Relaxed crystal structures

MgPtF6 (R-3), relaxed in r2SCAN:
{"group": "R-3", "cell": {"a": 4.985, "c": 13.666}, "sites": [["Mg", "3a", 0, 0, 0], ["Pt", "3b", 0, 0, 0.5], ["F", "18f", 0.0056, 0.3627, 0.2494]]}

MgZrF6 (Fm-3m), relaxed in r2SCAN:
{"group": "Fm-3m", "cell": {"a": 7.981}, "sites": [["Mg", "4a", 0, 0, 0], ["Zr", "4b", 0.5, 0.5, 0.5], ["F", "24e", 0.2479, 0, 0]]}

MgZrF6 (Fm-3m), relaxed in r2SCAN0:
{"group": "Fm-3m", "cell": {"a": 7.934}, "sites": [["Mg", "4a", 0, 0, 0], ["Zr", "4b", 0.5, 0.5, 0.5], ["F", "24e", 0.2477, 0, 0]]}

MgPdF6 (R-3), relaxed in r2SCAN:
{"group": "R-3", "cell": {"a": 4.953, "c": 13.546}, "sites": [["Mg", "3a", 0, 0, 0], ["Pd", "3b", 0, 0, 0.5], ["F", "18f", 0.009, 0.3634, 0.2488]]}

MgPdF6 (R-3), relaxed in PBE0:
{"group": "R-3", "cell": {"a": 5.097, "c": 13.471}, "sites": [["Mg", "3a", 0, 0, 0], ["Pd", "3b", 0, 0, 0.5], ["F", "18f", 0.0108, 0.3864, 0.2481]]}

Ba2MgF6 (I4/mmm), relaxed in r2SCAN:
{"group": "I4/mmm", "cell": {"a": 4.034, "c": 16.385}, "sites": [["Ba", "4e", 0, 0, 0.3495], ["Mg", "2a", 0, 0, 0], ["F", "4c", 0, 0.5, 0], ["F", "4d", 0, 0.5, 0.25], ["F", "4e", 0, 0, 0.1174]]}

NaMgF3 (Pnma), relaxed in r2SCAN:
{"group": "Pnma", "cell": {"a": 5.483, "b": 7.622, "c": 5.318}, "sites": [["Na", "4c", 0.0523, 0.25, 0.486], ["Mg", "4a", 0, 0, 0], ["F", "4c", 0.469, 0.25, 0.595], ["F", "8d", 0.2039, 0.5498, 0.7009]]}

K2MgF4 (I4/mmm), relaxed in r2SCAN:
{"group": "I4/mmm", "cell": {"a": 3.959, "c": 13.127}, "sites": [["K", "4e", 0, 0, 0.3524], ["Mg", "2a", 0, 0, 0], ["F", "4c", 0, 0.5, 0], ["F", "4e", 0, 0, 0.1522]]}
